Relaxed point defects in LiMg2TlZn4S8 (P-42m)

Each is one defect in a periodic cell, named by the atoms that it adds and removes. Nearby atoms may have rearranged, and its site needn't be the most stable one. Unless it was free, the lattice is the bulk crystal's, which may come from another functional.

Zn in place of one Tl atom (Li4Mg8S32Tl3Zn17, charge -1), loosely relaxed in r2SCAN+rVV10:
64
Lattice="10.9818 0 0 0 10.9818 0 0 0 11.1419" pbc="T T T"
Li 0.034 0.041 0.031
Li 5.451 5.457 0.034
S 1.395 1.399 1.396
S 4.091 4.096 1.395
S 6.794 1.308 1.501
S 9.673 4.188 1.498
S 1.302 6.8 1.498
S 6.792 6.799 1.505
S 4.183 9.678 1.501
S 9.674 9.682 1.505
Zn 2.716 0.064 2.735
Zn 0.064 2.723 2.737
Zn 5.428 2.775 2.735
Zn 2.768 5.427 2.736
Zn 8.233 0.012 2.8
Zn 8.231 5.475 2.797
Zn 0.016 8.242 2.796
Zn 5.479 8.239 2.801
S 4.119 1.372 4.109
S 9.624 1.385 4.098
S 1.368 4.124 4.117
S 6.841 4.112 4.104
S 4.106 6.848 4.098
S 9.613 6.86 4.114
S 1.379 9.631 4.104
S 6.854 9.619 4.127
Mg 0.002 0.011 5.562
Mg 5.477 0.014 5.581
Mg 2.743 2.747 5.561
Mg 8.232 2.746 5.564
Mg 0.004 5.486 5.575
Mg 5.479 5.488 5.562
Mg 2.745 8.241 5.564
Mg 8.235 8.237 5.558
S 1.375 1.373 7.019
S 6.846 1.39 7.039
S 4.117 4.115 7.018
S 9.627 4.098 7.034
S 1.392 6.845 7.033
S 6.867 6.863 7.012
S 4.101 9.627 7.04
S 9.609 9.605 7.012
Zn 8.23 0.005 8.328
Zn 8.239 5.473 8.33
Zn 0.017 8.233 8.328
Zn 5.485 8.241 8.329
Zn 2.768 0.065 8.402
Zn 5.426 2.722 8.401
Zn 0.068 2.767 8.4
Zn 2.724 5.422 8.399
S 9.681 1.29 9.63
S 6.792 4.196 9.643
S 4.2 6.791 9.631
S 9.685 6.788 9.626
S 1.293 9.68 9.642
S 6.785 9.687 9.641
S 4.09 1.401 9.743
S 1.392 4.099 9.742
Li 5.441 0.046 11.126
Zn 2.741 2.75 11.14
Tl 8.242 2.737 11.127
Li 0.033 5.457 11.12
Tl 2.751 8.229 11.127
Tl 8.243 8.231 11.13

Tl in place of one S atom (Li4Mg8S31Tl5Zn16, charge +1), relaxed in r2SCAN+rVV10:
64
Lattice="10.9818 0 0 0 10.9818 0 0 0 11.1419" pbc="T T T"
Li 5.398 5.405 0.028
Tl 2.503 2.217 0.059
S 4.079 4.086 1.437
S 4.259 9.618 1.421
S 6.776 1.332 1.524
S 9.633 4.208 1.491
S 1.305 6.798 1.509
S 6.775 6.758 1.482
S 9.65 9.688 1.52
Tl 0.595 0.946 1.992
Zn 5.458 2.848 2.738
Zn 2.776 5.422 2.724
Zn 8.148 0.002 2.814
Zn 8.215 5.54 2.812
Zn 0.004 8.207 2.777
Zn 5.516 8.181 2.791
Zn 3.208 10.595 3.117
Zn 10.448 3.148 3.296
S 4.141 1.393 4.133
S 1.334 4.114 4.145
S 6.85 4.164 4.109
S 4.077 6.864 4.072
S 9.625 6.887 4.12
S 6.843 9.583 4.121
S 1.365 9.657 4.116
S 9.421 1.369 4.308
Mg 5.49 5.562 5.546
Mg 5.55 0.029 5.604
Mg 2.734 2.747 5.61
Mg 0.023 5.557 5.617
Mg 2.759 8.208 5.578
Mg 8.255 8.259 5.585
Mg 10.974 0.043 5.674
Mg 8.107 2.862 5.698
S 4.151 4.152 6.964
S 9.629 4.16 7.022
S 1.421 6.876 7.038
S 6.902 6.877 7.022
S 4.157 9.586 6.96
S 1.396 1.382 7.062
S 6.877 1.383 7.067
S 9.63 9.6 7.068
Zn 2.886 0.037 8.3
Zn 8.268 0.044 8.349
Zn 5.494 2.814 8.324
Zn 8.291 5.532 8.347
Zn 0.077 8.236 8.34
Zn 5.533 8.267 8.309
Zn 0.088 2.863 8.354
Zn 2.784 5.446 8.355
S 4.336 1.295 9.534
S 9.711 1.389 9.639
S 6.809 4.26 9.628
S 4.265 6.788 9.6
S 1.42 9.684 9.609
S 6.828 9.706 9.648
S 1.4 4.189 9.653
S 9.76 6.797 9.665
Li 10.544 10.496 10.652
Li 5.514 0.058 11.108
Tl 8.15 2.745 11.105
Li 0.085 5.433 11.13
Tl 2.76 8.123 11.085
Tl 8.17 8.138 11.075

Tl in place of one S atom (Li4Mg8S31Tl5Zn16, charge +3), loosely relaxed in r2SCAN+rVV10:
64
Lattice="10.9818 0 0 0 10.9818 0 0 0 11.1419" pbc="T T T"
Li 5.535 0.005 0.037
Tl 8.149 2.771 0.041
Li 0.007 5.535 0.042
Tl 2.791 8.124 0.036
Li 5.466 5.471 0.057
Tl 8.092 8.061 0.063
Tl 0.697 0.672 0.731
S 9.701 9.709 1.435
S 6.786 1.309 1.535
S 9.64 4.249 1.494
S 1.298 6.8 1.537
S 4.234 9.65 1.487
S 4.153 4.168 1.605
S 6.726 6.744 1.602
Zn 10.966 8.24 2.786
Zn 8.227 10.97 2.781
Zn 5.542 2.735 2.861
Zn 2.717 5.545 2.863
Zn 8.229 5.515 2.894
Zn 5.512 8.252 2.892
Zn 10.631 3.106 3.145
Zn 3.08 10.652 3.125
S 9.619 1.349 4.122
S 9.623 6.905 4.144
S 1.343 9.626 4.133
S 4.119 1.383 4.158
S 1.371 4.131 4.17
S 6.868 4.123 4.17
S 4.12 6.874 4.158
S 6.899 9.636 4.152
Mg 0.028 0.041 5.637
Mg 5.524 0.009 5.622
Mg 2.735 2.744 5.634
Mg 8.244 2.754 5.61
Mg 5.508 5.517 5.625
Mg 10.977 5.537 5.624
Mg 2.758 8.249 5.607
Mg 8.266 8.274 5.631
S 1.391 1.383 7.098
S 6.873 1.407 7.058
S 4.125 4.119 7.054
S 9.624 4.123 7.058
S 1.417 6.867 7.053
S 6.899 6.889 7.06
S 4.136 9.615 7.057
S 9.649 9.652 7.123
Zn 8.197 0.07 8.33
Zn 5.523 2.79 8.349
Zn 2.794 5.511 8.348
Zn 0.071 8.193 8.313
Zn 2.772 10.978 8.347
Zn 0.016 2.771 8.351
Zn 8.263 5.514 8.353
Zn 5.535 8.261 8.354
S 4.246 1.274 9.653
S 9.713 1.34 9.729
S 1.291 4.242 9.669
S 6.795 4.232 9.676
S 4.242 6.789 9.66
S 9.705 6.837 9.678
S 1.343 9.695 9.728
S 6.853 9.692 9.695
Li 9.944 9.942 10.051
Tl 3.012 2.99 10.922

Tl in place of one S atom (Li4Mg8S31Tl5Zn16, charge -1), relaxed in r2SCAN+rVV10:
64
Lattice="10.9818 0 0 0 10.9818 0 0 0 11.1419" pbc="T T T"
Tl 8.221 2.778 0.012
Li 5.408 5.404 0.033
Tl 2.793 8.19 0.003
Tl 8.238 8.242 0.048
S 4.075 4.076 1.439
S 6.813 1.32 1.525
S 9.519 4.39 1.465
S 1.321 6.81 1.527
S 6.762 6.789 1.473
S 4.343 9.551 1.47
S 9.743 9.736 1.561
Tl 0.987 1.018 2.007
Zn 5.392 2.755 2.754
Zn 10.66 2.972 2.841
Zn 2.773 5.402 2.766
Zn 5.541 8.164 2.845
Zn 8.239 0.052 2.86
Zn 8.121 5.549 2.853
Zn 0.046 8.221 2.862
Zn 2.863 10.578 2.865
S 4.082 1.294 4.095
S 1.305 4.148 4.135
S 6.799 4.109 4.114
S 4.122 6.821 4.114
S 9.568 6.882 4.129
S 6.88 9.595 4.123
S 9.489 1.39 4.296
S 1.367 9.441 4.341
Mg 2.726 2.737 5.522
Mg 0.001 0.011 5.629
Mg 5.507 0.01 5.554
Mg 8.147 2.814 5.635
Mg 5.498 5.503 5.583
Mg 10.97 5.537 5.585
Mg 8.251 8.271 5.606
Mg 2.819 8.122 5.667
S 1.394 1.388 7.039
S 6.863 1.364 7.019
S 4.119 4.114 6.977
S 9.571 4.176 7.011
S 6.884 6.878 7.033
S 4.189 9.572 7.003
S 1.382 6.837 7.056
S 9.616 9.614 7.08
Zn 2.875 0.04 8.296
Zn 8.232 0.038 8.345
Zn 5.507 2.773 8.305
Zn 0.045 2.859 8.3
Zn 2.771 5.455 8.346
Zn 0.054 8.235 8.34
Zn 8.263 5.538 8.38
Zn 5.547 8.261 8.372
S 4.319 1.299 9.538
S 9.681 1.389 9.599
S 6.796 4.223 9.626
S 1.283 4.282 9.582
S 4.238 6.78 9.615
S 1.416 9.669 9.596
S 9.707 6.848 9.672
S 6.832 9.713 9.685
Li 10.735 10.703 10.794
Li 5.488 0.062 11.136
Tl 2.396 2.345 11.082
Li 0.039 5.512 11.134

Tl in place of one S atom (Li4Mg8S31Tl5Zn16, charge -3), relaxed in r2SCAN+rVV10:
64
Lattice="10.9818 0 0 0 10.9818 0 0 0 11.1419" pbc="T T T"
Tl 8.25 8.27 0.011
Tl 8.224 2.836 0.29
Tl 2.785 8.263 0.275
S 4.078 4.061 1.436
S 9.783 4.613 1.55
S 6.804 6.804 1.467
S 9.764 9.744 1.544
S 4.604 9.771 1.546
S 6.637 1.097 1.58
S 1.115 6.611 1.579
Tl 1.054 1.058 2.007
Zn 5.378 2.678 2.729
Zn 2.716 5.378 2.73
Zn 8.211 5.591 2.843
Zn 0.024 8.164 2.85
Zn 5.612 8.219 2.844
Zn 2.941 10.596 2.832
Zn 8.208 0.025 2.852
Zn 10.747 3.04 2.851
S 6.829 4.105 4.028
S 4.128 6.837 4.028
S 4.051 1.329 4.158
S 9.5 1.411 4.229
S 1.351 4.156 4.224
S 9.55 6.934 4.221
S 6.933 9.581 4.211
S 1.398 9.431 4.267
Mg 0.018 0.011 5.544
Mg 5.512 0.021 5.549
Mg 5.513 5.505 5.484
Mg 2.746 2.757 5.582
Mg 8.157 2.826 5.584
Mg 10.973 5.556 5.604
Mg 2.836 8.115 5.62
Mg 8.257 8.282 5.693
S 4.155 4.157 6.93
S 1.375 1.386 6.974
S 6.873 1.393 6.982
S 9.561 4.179 6.984
S 1.401 6.861 7.035
S 6.854 6.861 6.983
S 4.19 9.566 6.964
S 9.649 9.66 7.035
Zn 2.819 0.012 8.247
Zn 8.289 0.101 8.318
Zn 0 2.803 8.283
Zn 5.552 2.844 8.29
Zn 2.84 5.511 8.339
Zn 0.097 8.304 8.314
Zn 8.206 5.515 8.358
Zn 5.505 8.209 8.361
S 4.297 1.324 9.423
S 1.314 4.259 9.474
S 1.412 9.705 9.543
S 9.678 1.406 9.581
S 6.788 4.249 9.601
S 4.229 6.804 9.615
S 9.682 6.888 9.574
S 6.863 9.698 9.583
Li 10.776 10.757 10.74
Li 0.052 5.536 10.947
Li 5.511 0.077 10.955
Tl 2.401 2.347 11.013
Li 5.405 5.422 11.121

Tl in place of one S atom (Li4Mg8S31Tl5Zn16, charge +2, atomic moments summing to 0.7 μB), loosely relaxed in r2SCAN+rVV10:
64
Lattice="10.9818 0 0 0 10.9818 0 0 0 11.1419" pbc="T T T"
Li 5.526 0.039 -0.001
Tl 8.144 2.764 0.013
Li 5.418 5.43 0.014
Tl 8.025 7.991 0.009
Tl 2.777 8.139 0.011
Tl 2.746 2.693 0.071
Tl 0.547 0.613 0.969
S 6.784 1.322 1.539
S 9.646 4.256 1.474
S 1.314 6.794 1.535
S 9.574 9.577 1.459
S 4.247 9.656 1.472
S 4.188 4.195 1.594
S 6.692 6.704 1.593
Zn 5.525 2.791 2.839
Zn 2.773 5.521 2.836
Zn 10.963 8.207 2.782
Zn 8.195 10.957 2.78
Zn 8.232 5.511 2.88
Zn 5.507 8.244 2.877
Zn 10.637 3.115 3.128
Zn 3.102 10.657 3.118
S 9.62 1.346 4.1
S 1.345 9.63 4.107
S 4.131 1.391 4.154
S 1.378 4.136 4.159
S 6.892 4.125 4.176
S 4.118 6.894 4.164
S 9.626 6.887 4.153
S 6.878 9.63 4.161
Mg 5.528 0.029 5.633
Mg 0.042 0.051 5.622
Mg 8.259 2.749 5.605
Mg 2.742 2.75 5.632
Mg 0.022 5.541 5.633
Mg 5.529 5.539 5.604
Mg 2.75 8.26 5.604
Mg 8.277 8.282 5.619
S 4.148 4.142 7.011
S 9.643 4.117 7.039
S 6.912 6.906 7.05
S 4.124 9.632 7.04
S 1.394 1.386 7.086
S 6.893 1.417 7.057
S 1.425 6.887 7.061
S 9.663 9.659 7.098
Zn 8.232 0.081 8.329
Zn 8.297 5.52 8.323
Zn 0.097 8.238 8.331
Zn 5.536 8.295 8.327
Zn 2.823 0.056 8.375
Zn 0.074 2.822 8.373
Zn 5.505 2.811 8.353
Zn 2.811 5.485 8.359
S 4.291 1.316 9.624
S 1.34 4.261 9.649
S 6.826 4.257 9.647
S 4.256 6.826 9.633
S 9.739 1.341 9.73
S 9.717 6.849 9.663
S 1.339 9.748 9.748
S 6.864 9.7 9.681
Li 9.94 9.946 10.168
Li 0.045 5.521 11.139

Tl in place of one S atom (Li4Mg8S31Tl5Zn16, charge -2, atomic moments summing to 0.5 μB), loosely relaxed in r2SCAN+rVV10:
64
Lattice="10.9818 0 0 0 10.9818 0 0 0 11.1419" pbc="T T T"
Tl 8.171 2.833 0.25
Tl 2.766 8.241 0.251
S 4.059 4.039 1.423
S 6.809 6.8 1.46
S 9.748 9.739 1.529
S 6.616 1.108 1.577
S 9.818 4.509 1.556
S 1.114 6.594 1.572
S 4.522 9.818 1.552
Tl 1.076 1.103 2.048
Zn 5.402 2.715 2.724
Zn 2.726 5.383 2.713
Zn 8.24 5.579 2.819
Zn 0.005 8.152 2.81
Zn 5.592 8.235 2.81
Zn 8.173 10.976 2.816
Zn 3.066 10.626 3.043
Zn 10.641 3.074 3.061
S 6.845 4.12 4.022
S 4.119 6.846 4.005
S 4.095 1.378 4.211
S 9.481 1.389 4.213
S 1.371 4.124 4.221
S 9.566 6.928 4.203
S 1.387 9.478 4.204
S 6.92 9.573 4.198
Mg 5.518 5.529 5.468
Mg 0.007 0.008 5.561
Mg 5.545 0.014 5.583
Mg 2.747 2.763 5.641
Mg 8.148 2.837 5.591
Mg 0.005 5.558 5.598
Mg 2.828 8.134 5.587
Mg 8.259 8.273 5.676
S 4.168 4.184 6.925
S 1.363 1.373 6.979
S 6.891 1.399 6.997
S 9.579 4.176 6.97
S 1.408 6.877 7.015
S 6.86 6.866 6.98
S 4.18 9.565 6.951
S 9.641 9.652 7.034
Zn 2.815 0.001 8.243
Zn 8.299 0.101 8.336
Zn 0.002 2.806 8.283
Zn 5.553 2.862 8.281
Zn 2.844 5.527 8.334
Zn 8.216 5.513 8.34
Zn 5.502 8.209 8.349
Zn 0.104 8.307 8.31
S 4.303 1.321 9.403
S 1.348 4.234 9.475
S 9.675 1.427 9.593
S 6.781 4.272 9.592
S 4.229 6.815 9.619
S 9.714 6.856 9.571
S 1.404 9.714 9.552
S 6.858 9.696 9.589
Li 10.719 10.73 10.713
Li 5.501 0.081 10.956
Tl 2.428 2.309 10.977
Li 0.074 5.489 10.954
Li 5.389 5.418 11.12
Tl 8.254 8.234 11.111

Zn in place of one Li atom (Li7Mg16S64Tl8Zn33, charge +1), relaxed in r2SCAN+rVV10:
128
Lattice="-10.9818 -10.9818 0 10.9818 -10.9818 0 0 -10.9818 11.1419" pbc="T T T"
Tl -2.799 -19.155 0.05
Li 0.001 -16.46 0.001
Tl -2.738 -13.713 0.004
Li -5.469 -10.989 0.002
Li 0.002 -10.988 0.001
Li 5.473 -10.987 0.001
Tl 2.74 -8.233 0.004
Li -5.489 -5.497 0.005
Li 0.003 -5.517 0.001
Zn 0.004 -0.001 -0.001
Tl -8.18 -13.775 0.05
S 1.31 -20.662 1.443
S 9.685 -12.287 1.448
S -1.294 -17.76 1.508
S 4.193 -17.776 1.525
S -4.185 -15.171 1.494
S 1.304 -15.166 1.499
S 6.797 -15.173 1.514
S -6.773 -12.28 1.509
S -1.296 -12.282 1.51
S 4.187 -12.283 1.509
S -4.18 -9.682 1.499
S 1.303 -9.683 1.5
S 6.78 -9.685 1.498
S -1.297 -6.799 1.509
S 4.191 -6.794 1.504
S 1.3 -4.207 1.499
Zn -2.748 -21.936 2.797
Zn -5.503 -19.215 2.817
Zn -0.021 -19.215 2.799
Zn -8.23 -16.486 2.818
Zn -2.749 -16.454 2.817
Zn 2.737 -16.457 2.806
Zn -10.953 -13.735 2.8
Zn -5.471 -13.734 2.818
Zn 0.003 -13.725 2.805
Zn 5.483 -13.719 2.806
Zn -8.227 -11.004 2.802
Zn -2.739 -10.98 2.805
Zn 2.743 -10.978 2.805
Zn -5.473 -8.25 2.807
Zn 0.005 -8.243 2.806
Zn -2.733 -5.501 2.808
S 1.37 -23.331 4.106
S -1.366 -20.595 4.108
S 4.106 -20.596 4.104
S 1.371 -17.861 4.1
S -4.115 -17.846 4.115
S 6.87 -17.848 4.121
S -6.863 -15.097 4.119
S -1.366 -15.096 4.126
S 4.119 -15.097 4.122
S 9.617 -15.084 4.104
S 1.375 -12.354 4.121
S -4.111 -12.35 4.124
S 6.883 -12.349 4.098
S -1.37 -9.609 4.124
S 4.116 -9.613 4.127
S 1.37 -6.868 4.124
Mg -2.74 -24.706 5.568
Mg -0.001 -21.965 5.577
Mg -2.747 -19.219 5.567
Mg 2.74 -19.226 5.568
Mg -5.492 -16.475 5.57
Mg 0.005 -16.477 5.568
Mg 5.491 -16.476 5.568
Mg -8.237 -13.73 5.569
Mg -2.746 -13.731 5.573
Mg 2.742 -13.726 5.57
Mg -5.491 -10.981 5.57
Mg -0.001 -10.985 5.565
Mg 5.492 -10.99 5.567
Mg -2.74 -8.244 5.573
Mg 2.746 -8.238 5.573
Mg -0.006 -5.493 5.569
S 1.364 -26.08 7.015
S -1.373 -23.335 7.021
S 4.113 -23.331 7.018
S -4.117 -20.598 7.014
S 1.369 -20.593 7.019
S 6.875 -20.598 7.037
S 9.613 -17.859 7.039
S -6.866 -17.846 7.026
S -1.369 -17.849 7.017
S 4.115 -17.848 7.018
S -4.121 -15.1 7.024
S 1.365 -15.088 7.035
S 6.864 -15.099 7.016
S -1.369 -12.351 7.035
S 4.103 -12.35 7.037
S 1.366 -9.616 7.033
Zn -0.002 -24.708 8.336
Zn -2.743 -21.961 8.336
Zn 2.74 -21.963 8.336
Zn -8.23 -21.94 8.338
Zn -10.96 -19.215 8.338
Zn -5.477 -19.217 8.322
Zn -0.004 -19.225 8.336
Zn 5.475 -19.232 8.331
Zn -8.234 -16.455 8.324
Zn -2.751 -16.487 8.323
Zn 2.734 -16.485 8.33
Zn 8.245 -16.457 8.332
Zn -5.51 -13.735 8.324
Zn -0.025 -13.738 8.338
Zn 5.502 -13.72 8.33
Zn -2.753 -11.005 8.338
S 1.293 -28.744 9.631
S -1.303 -26.151 9.642
S 4.186 -26.154 9.647
S -4.186 -23.268 9.631
S 1.297 -23.265 9.63
S 6.775 -23.262 9.631
S -6.777 -20.672 9.641
S -1.301 -20.667 9.641
S 4.182 -20.665 9.642
S -4.19 -17.778 9.635
S 1.3 -17.782 9.631
S 6.791 -17.778 9.613
S -1.296 -15.191 9.641
S 4.189 -15.175 9.624
S 9.676 -20.664 9.696
S 1.3 -12.288 9.69
Tl 2.74 -24.693 11.137
Tl -8.179 -19.155 11.089
Tl -2.738 -19.215 11.137
Li 5.494 -16.48 11.138
Tl -2.798 -13.774 11.09

Li in place of one Mg atom (Li9Mg15S64Tl8Zn32, charge -1), relaxed in r2SCAN+rVV10:
128
Lattice="-10.9818 -10.9818 0 10.9818 -10.9818 0 0 -10.9818 11.1419" pbc="T T T"
Tl -2.744 -19.194 -0.001
Tl 2.747 -19.208 0.025
Li 0 -16.477 0.001
Tl -8.221 -13.717 0
Tl -2.746 -13.718 -0.001
Tl 2.732 -13.719 0
Tl 8.238 -13.718 0
Li -5.49 -10.987 0.001
Li 0 -10.988 0.003
Li 5.494 -10.989 0.005
Tl -2.747 -8.241 0.001
Li -5.488 -5.494 -0.001
Li 0 -5.495 0.005
Li 5.492 -5.496 0.002
Li 0.001 -0.005 -0.001
S 1.299 -20.666 1.493
S -1.297 -17.775 1.512
S 4.199 -17.767 1.502
S -4.184 -15.167 1.504
S 1.305 -15.173 1.502
S 6.797 -15.171 1.502
S -6.79 -12.281 1.511
S -1.304 -12.287 1.514
S 4.19 -12.288 1.508
S 9.684 -12.283 1.511
S -4.189 -9.68 1.502
S 1.309 -9.676 1.499
S 6.8 -9.678 1.498
S -1.303 -6.795 1.509
S 4.186 -6.798 1.507
S 1.307 -4.185 1.499
Zn 0.014 -24.702 2.811
Zn -2.736 -21.95 2.811
Zn 2.773 -21.917 2.833
Zn -5.486 -19.219 2.801
Zn 0.045 -19.192 2.835
Zn 5.455 -19.243 2.834
Zn -8.234 -16.467 2.802
Zn -2.734 -16.468 2.807
Zn 2.722 -16.509 2.834
Zn 8.231 -16.477 2.812
Zn -5.487 -13.718 2.808
Zn 0.002 -13.739 2.808
Zn 5.486 -13.736 2.811
Zn -2.755 -10.979 2.809
Zn 2.746 -10.98 2.802
Zn 0.001 -8.239 2.803
S 1.377 -23.329 4.115
S -1.364 -20.589 4.119
S 4.097 -20.562 4.133
S 1.403 -17.869 4.134
S -4.113 -17.847 4.12
S 6.861 -17.844 4.116
S -6.864 -15.096 4.124
S -1.368 -15.102 4.134
S 4.12 -15.104 4.12
S 9.611 -15.097 4.118
S 1.376 -12.357 4.12
S 6.868 -12.355 4.114
S -4.121 -12.35 4.131
S -1.374 -9.606 4.125
S 4.121 -9.608 4.124
S 1.375 -6.862 4.121
Mg 2.744 -24.692 5.571
Mg 0.038 -21.928 5.589
Mg 5.451 -21.927 5.551
Mg -2.728 -19.22 5.571
Li 2.74 -19.223 5.573
Mg 8.217 -19.22 5.573
Mg -5.488 -16.472 5.568
Mg 0.036 -16.513 5.55
Mg 5.451 -16.514 5.589
Mg 10.978 -16.472 5.571
Mg -2.747 -13.729 5.571
Mg 2.744 -13.747 5.571
Mg 8.235 -13.73 5.571
Mg -0.004 -10.988 5.569
Mg 5.494 -10.988 5.57
Mg 2.745 -8.238 5.571
S 1.37 -26.081 7.019
S -1.37 -23.331 7.011
S 4.116 -23.329 7.026
S -4.12 -20.591 7.017
S 1.392 -20.566 7.01
S 6.854 -20.592 7.023
S 4.087 -17.871 7.008
S -6.864 -17.843 7.02
S -1.368 -17.845 7.026
S 9.606 -17.845 7.021
S -4.121 -15.101 7.024
S 1.369 -15.108 7.023
S 6.855 -15.107 7.008
S -1.375 -12.355 7.027
S 4.116 -12.356 7.02
S 1.368 -9.611 7.018
Zn -0.004 -24.702 8.332
Zn -2.739 -21.964 8.332
Zn 2.717 -21.922 8.308
Zn -5.492 -19.221 8.338
Zn 0.035 -19.246 8.309
Zn 5.446 -19.195 8.305
Zn -8.239 -16.469 8.339
Zn -2.739 -16.48 8.329
Zn 2.767 -16.511 8.307
Zn 8.223 -16.47 8.333
Zn -5.503 -13.723 8.329
Zn 0.007 -13.737 8.329
Zn 5.489 -13.74 8.332
Zn -2.754 -10.97 8.33
Zn 2.744 -10.982 8.339
Zn -0.004 -8.238 8.339
S 1.304 -28.762 9.634
S -1.308 -26.152 9.637
S 4.186 -26.152 9.642
S -4.19 -23.27 9.627
S 1.298 -23.265 9.63
S 6.79 -23.267 9.63
S -6.799 -20.66 9.642
S -1.303 -20.667 9.641
S 4.195 -20.673 9.648
S 9.676 -20.663 9.643
S -4.189 -17.777 9.632
S 1.29 -17.769 9.639
S 6.786 -17.777 9.628
S -1.302 -15.175 9.639
S 4.187 -15.177 9.639
S 1.3 -12.288 9.632
Tl 2.746 -19.21 11.114

Li in place of one Zn atom (Li9Mg16S64Tl8Zn31, charge -1), relaxed in r2SCAN+rVV10:
128
Lattice="-10.9818 -10.9818 0 10.9818 -10.9818 0 0 -10.9818 11.1419" pbc="T T T"
Tl 2.742 -13.722 0.012
Tl 8.243 -13.713 0.011
Li 5.5 -10.981 -0.001
Li 0.004 -0.006 0
Tl 2.71 -19.261 0.055
Tl -2.705 -19.156 0.056
S 1.312 -20.724 1.486
S 4.194 -17.776 1.497
S -1.304 -17.708 1.498
S -4.207 -15.158 1.495
S 1.313 -15.175 1.508
S 6.792 -15.176 1.495
S -6.773 -12.293 1.507
S -1.301 -12.289 1.503
S 4.197 -12.278 1.505
S 9.676 -12.28 1.52
S -4.183 -9.679 1.498
S 1.308 -9.678 1.497
S 6.797 -9.677 1.488
S -1.302 -6.795 1.508
S 4.19 -6.795 1.508
S 1.307 -4.185 1.494
Zn 0.005 -24.701 2.806
Zn 2.744 -21.956 2.78
Zn -2.745 -21.935 2.841
Zn -5.472 -19.226 2.8
Li 0.004 -19.217 2.816
Zn 5.479 -19.214 2.8
Zn -8.235 -16.465 2.801
Zn -2.744 -16.469 2.777
Zn 2.75 -16.493 2.839
Zn 8.233 -16.467 2.807
Zn -5.489 -13.727 2.807
Zn 0.002 -13.739 2.805
Zn 5.495 -13.729 2.805
Zn -2.742 -10.982 2.801
Zn 2.752 -10.979 2.807
Zn 0.004 -8.238 2.804
S 1.38 -23.341 4.121
S -1.404 -20.616 4.144
S 4.124 -20.593 4.121
S -4.119 -17.839 4.116
S 1.405 -17.811 4.139
S 6.867 -17.847 4.122
S -6.864 -15.098 4.126
S -1.377 -15.092 4.124
S 4.136 -15.087 4.123
S 9.61 -15.098 4.125
S -4.114 -12.353 4.122
S 1.377 -12.354 4.12
S 6.851 -12.366 4.12
S -1.37 -9.609 4.124
S 4.119 -9.605 4.125
S 1.375 -6.862 4.121
Mg -0.024 -21.952 5.547
Mg 2.733 -19.196 5.548
Mg 0.021 -16.486 5.548
Mg -0.002 -27.454 5.577
Mg -2.749 -24.702 5.572
Mg 2.741 -24.709 5.573
Mg -5.487 -21.966 5.573
Mg 5.487 -21.96 5.568
Mg -8.237 -19.221 5.577
Mg -2.736 -19.241 5.55
Mg 8.236 -19.219 5.577
Mg -5.488 -16.48 5.566
Mg 5.486 -16.475 5.574
Mg -2.742 -13.73 5.572
Mg 2.748 -13.738 5.571
Mg 0.001 -10.988 5.576
S 1.375 -26.086 7.028
S -1.37 -23.34 7.027
S 4.119 -23.335 7.023
S -4.129 -20.586 7.028
S 1.372 -20.594 7.012
S 6.86 -20.594 7.022
S 4.124 -17.851 7.03
S -6.864 -17.842 7.023
S -1.376 -17.841 7.015
S 9.61 -17.846 7.027
S -4.123 -15.101 7.021
S 1.365 -15.095 7.024
S 6.863 -15.101 7.022
S 4.114 -12.354 7.023
S -1.379 -12.35 7.031
S 1.367 -9.609 7.025
Zn -0.003 -24.708 8.335
Zn -8.23 -21.954 8.346
Zn -2.748 -21.962 8.326
Zn 2.74 -21.955 8.328
Zn -5.501 -19.224 8.343
Zn -0.002 -19.22 8.316
Zn 5.497 -19.216 8.344
Zn -2.741 -16.476 8.328
Zn 2.745 -16.471 8.325
Zn 8.227 -16.478 8.347
Zn -5.493 -13.729 8.338
Zn -0.002 -13.732 8.336
Zn 5.488 -13.729 8.335
Zn 8.238 -21.947 8.352
Zn 10.98 -19.219 8.359
Zn -8.24 -16.483 8.352
S 1.315 -28.77 9.646
S -1.301 -26.152 9.635
S 4.188 -26.151 9.642
S -4.187 -23.27 9.631
S 1.306 -23.267 9.631
S 6.792 -23.271 9.632
S -6.795 -20.654 9.644
S -1.302 -20.662 9.637
S 4.188 -20.667 9.64
S -4.19 -17.774 9.629
S 1.298 -17.778 9.627
S 6.792 -17.786 9.636
S -1.308 -15.172 9.642
S 4.182 -15.17 9.641
S 1.298 -12.288 9.625
S 9.665 -20.65 9.656
Li 0 -27.457 11.14
Tl -8.232 -24.685 11.14
Tl -2.748 -24.715 11.139
Li -5.491 -21.966 11.136
Li 0.002 -21.97 11.14
Tl -2.748 -19.213 11.135
Tl 2.75 -19.205 11.134
Li -5.495 -16.483 11.14
Li 0.001 -16.477 11.14
Li 5.492 -16.481 11.135
